Relaxed structures from a DFT study of Y on Al's site in Al (Fm-3m)

They can include metastable forms and reference structures, such as a clean host or a free molecule. Learned potentials proposed many of the starting structures, and made any amorphous part.

A periodic cell (Al215Y), relaxed in r2SCAN:
216
Lattice="0 11.9864 11.9864 11.9864 0 11.9864 11.9864 11.9864 0" pbc="T T T"
Y 0 0 0
Al 2.075 2.075 0
Al 4.016 4.016 0
Al 5.993 5.993 0
Al 7.971 7.971 0
Al 9.912 9.912 0
Al 5.999 3.999 1.999
Al 3.999 5.999 1.999
Al 7.987 5.988 1.999
Al 5.988 7.987 1.999
Al 2.075 0 2.075
Al 0 2.075 2.075
Al 11.986 9.912 2.075
Al 9.912 11.986 2.075
Al 4.016 0 4.016
Al 5.999 1.999 3.999
Al 0 4.016 4.016
Al 4 4 4
Al 7.99 3.997 3.997
Al 1.999 5.999 3.999
Al 5.993 5.993 3.994
Al 9.988 5.988 3.999
Al 3.997 7.99 3.997
Al 7.986 7.986 4
Al 11.986 7.971 4.016
Al 5.988 9.988 3.999
Al 9.977 9.977 4.024
Al 13.996 9.977 4.024
Al 7.971 11.986 4.016
Al 11.986 11.986 3.99
Al 9.977 13.996 4.024
Al 13.996 13.996 4.024
Al 5.993 0 5.993
Al 3.999 1.999 5.999
Al 7.987 1.999 5.988
Al 1.999 3.999 5.999
Al 5.993 3.994 5.993
Al 9.988 3.999 5.988
Al 0 5.993 5.993
Al 3.994 5.993 5.993
Al 7.992 5.993 5.993
Al 11.986 5.993 5.993
Al 1.999 7.987 5.988
Al 5.993 7.992 5.993
Al 9.988 7.987 5.999
Al 13.985 7.987 5.999
Al 3.999 9.988 5.988
Al 7.987 9.988 5.999
Al 11.986 9.99 6.005
Al 15.986 9.988 5.999
Al 5.993 11.986 5.993
Al 9.99 11.986 6.005
Al 13.983 11.986 6.005
Al 7.987 13.985 5.999
Al 11.986 13.983 6.005
Al 9.988 15.986 5.999
Al 7.971 0 7.971
Al 5.988 1.999 7.987
Al 3.997 3.997 7.99
Al 7.986 4 7.986
Al 11.986 4.016 7.971
Al 1.999 5.988 7.987
Al 5.993 5.993 7.992
Al 9.988 5.999 7.987
Al 13.985 5.999 7.987
Al 0 7.971 7.971
Al 4 7.986 7.986
Al 7.99 7.99 7.99
Al 11.986 7.992 7.992
Al 5.999 9.988 7.987
Al 9.988 9.988 7.995
Al 13.984 9.988 7.995
Al 17.974 9.988 7.987
Al 4.016 11.986 7.971
Al 7.992 11.986 7.992
Al 11.986 11.986 7.999
Al 15.981 11.986 7.992
Al 5.999 13.985 7.987
Al 9.988 13.984 7.995
Al 13.984 13.984 7.995
Al 11.986 15.981 7.992
Al 9.988 17.974 7.987
Al 9.912 0 9.912
Al 11.986 2.075 9.912
Al 0 9.912 9.912
Al 2.075 11.986 9.912
Al 5.988 3.999 9.988
Al 9.977 4.024 9.977
Al 13.996 4.024 9.977
Al 3.999 5.988 9.988
Al 7.987 5.999 9.988
Al 11.986 6.005 9.99
Al 15.986 5.999 9.988
Al 5.999 7.987 9.988
Al 9.988 7.995 9.988
Al 13.984 7.995 9.988
Al 17.974 7.987 9.988
Al 4.024 9.977 9.977
Al 7.995 9.988 9.988
Al 11.986 9.991 9.991
Al 15.978 9.988 9.988
Al 19.949 9.977 9.977
Al 6.005 11.986 9.99
Al 9.991 11.986 9.991
Al 13.981 11.986 9.991
Al 17.968 11.986 9.99
Al 4.024 13.996 9.977
Al 7.995 13.984 9.988
Al 11.986 13.981 9.991
Al 15.978 13.984 9.988
Al 19.949 13.996 9.977
Al 5.999 15.986 9.988
Al 9.988 15.978 9.988
Al 13.984 15.978 9.988
Al 7.987 17.974 9.988
Al 11.986 17.968 9.99
Al 9.977 19.949 9.977
Al 13.996 19.949 9.977
Al 9.912 2.075 11.986
Al 7.971 4.016 11.986
Al 11.986 3.99 11.986
Al 5.993 5.993 11.986
Al 9.99 6.005 11.986
Al 13.983 6.005 11.986
Al 4.016 7.971 11.986
Al 7.992 7.992 11.986
Al 11.986 7.999 11.986
Al 15.981 7.992 11.986
Al 2.075 9.912 11.986
Al 6.005 9.99 11.986
Al 9.991 9.991 11.986
Al 13.981 9.991 11.986
Al 17.968 9.99 11.986
Al 3.99 11.986 11.986
Al 7.999 11.986 11.986
Al 11.986 11.986 11.986
Al 15.974 11.986 11.986
Al 19.983 11.986 11.986
Al 6.005 13.983 11.986
Al 9.991 13.981 11.986
Al 13.981 13.981 11.986
Al 17.968 13.983 11.986
Al 7.992 15.981 11.986
Al 11.986 15.974 11.986
Al 15.981 15.981 11.986
Al 9.99 17.968 11.986
Al 13.983 17.968 11.986
Al 11.986 19.983 11.986
Al 9.977 4.024 13.996
Al 13.996 4.024 13.996
Al 7.987 5.999 13.985
Al 11.986 6.005 13.983
Al 5.999 7.987 13.985
Al 9.988 7.995 13.984
Al 13.984 7.995 13.984
Al 4.024 9.977 13.996
Al 7.995 9.988 13.984
Al 11.986 9.991 13.981
Al 15.978 9.988 13.984
Al 19.949 9.977 13.996
Al 6.005 11.986 13.983
Al 9.991 11.986 13.981
Al 13.981 11.986 13.981
Al 17.968 11.986 13.983
Al 4.024 13.996 13.996
Al 7.995 13.984 13.984
Al 11.986 13.981 13.981
Al 15.978 13.984 13.984
Al 19.949 13.996 13.996
Al 9.988 15.978 13.984
Al 13.984 15.978 13.984
Al 17.974 15.986 13.985
Al 11.986 17.968 13.983
Al 15.986 17.974 13.985
Al 9.977 19.949 13.996
Al 13.996 19.949 13.996
Al 9.988 5.999 15.986
Al 11.986 7.992 15.981
Al 5.999 9.988 15.986
Al 9.988 9.988 15.978
Al 13.984 9.988 15.978
Al 7.992 11.986 15.981
Al 11.986 11.986 15.974
Al 15.981 11.986 15.981
Al 9.988 13.984 15.978
Al 13.984 13.984 15.978
Al 17.974 13.985 15.986
Al 11.986 15.981 15.981
Al 15.983 15.983 15.983
Al 19.973 15.987 15.987
Al 13.985 17.974 15.986
Al 17.98 17.98 15.981
Al 15.987 19.973 15.987
Al 19.976 19.976 15.983
Al 9.988 7.987 17.974
Al 7.987 9.988 17.974
Al 11.986 9.99 17.968
Al 9.99 11.986 17.968
Al 13.983 11.986 17.968
Al 11.986 13.983 17.968
Al 15.986 13.985 17.974
Al 13.985 15.986 17.974
Al 17.98 15.981 17.98
Al 15.981 17.98 17.98
Al 19.979 17.98 17.98
Al 17.98 19.979 17.98
Al 9.977 9.977 19.949
Al 13.996 9.977 19.949
Al 9.977 13.996 19.949
Al 13.996 13.996 19.949
Al 11.986 11.986 19.983
Al 15.987 15.987 19.973
Al 19.976 15.983 19.976
Al 17.98 17.98 19.979
Al 15.983 19.976 19.976
Al 19.973 19.973 19.973
